Relaxed crystal structures

Ba2GaGeP (P21/m), relaxed in HSE06:
{"group": "P2_1/m", "cell": {"a": 7.89, "b": 4.388, "c": 9.883, "beta": 107.2}, "sites": [["Ba", "2e", 0.2007, 0.25, 0.4068], ["Ba", "2e", 0.2281, 0.25, 0.958], ["Ga", "2e", 0.5169, 0.25, 0.7404], ["Ge", "2e", 0.6586, 0.25, 0.2988], ["P", "2e", 0.822, 0.25, 0.8244]]}

Cd2Ge2AsP3 (C2), relaxed in HSE06:
{"group": "C2", "cell": {"a": 12.365, "b": 5.797, "c": 5.836, "beta": 117.68}, "sites": [["Cd", "4c", 0.129, 0, 0.8704], ["Ge", "4c", 0.1266, 0.4875, 0.3812], ["As", "2a", 0, 0.7145, 0], ["P", "2b", 0, 0.2745, 0.5], ["P", "4c", 0.2495, 0.2395, 0.2851]]}

Ge3As2P (C2/m), relaxed in HSE06:
{"group": "C2/m", "cell": {"a": 17.235, "b": 3.716, "c": 10.043, "beta": 109.13}, "sites": [["Ge", "4i", 0.067, 0, 0.0938], ["Ge", "4i", 0.2617, 0, 0.7022], ["Ge", "4i", 0.3644, 0, 0.5808], ["As", "4i", 0.042, 0, 0.3229], ["As", "4i", 0.3509, 0, 0.9475], ["P", "4i", 0.3277, 0, 0.3352]]}

K2Cd3GeP4 (Cm), relaxed in HSE06:
{"group": "Cm", "cell": {"a": 17.698, "b": 4.248, "c": 7.42, "beta": 114.46}, "sites": [["K", "2a", 0, 0, 0], ["K", "2a", 0.5002, 0, 0.4941], ["Cd", "2a", 0.1773, 0, 0.5238], ["Cd", "2a", 0.3015, 0, 0.9814], ["Cd", "2a", 0.6722, 0, 0.9906], ["Ge", "2a", 0.8108, 0, 0.4556], ["P", "2a", 0.1296, 0, 0.7962], ["P", "2a", 0.3559, 0, 0.6673], ["P", "2a", 0.6647, 0, 0.3261], ["P", "2a", 0.8613, 0, 0.2064]]}

Zn2Ge2AsP3 (C2), relaxed in HSE06:
{"group": "C2", "cell": {"a": 12.159, "b": 5.519, "c": 5.54, "beta": 116.83}, "sites": [["Zn", "4c", 0.129, 0, 0.8701], ["Ge", "4c", 0.1264, 0.5131, 0.3812], ["As", "2a", 0, 0.2594, 0], ["P", "2b", 0, 0.7519, 0.5], ["P", "4c", 0.2502, 0.2593, 0.7409]]}
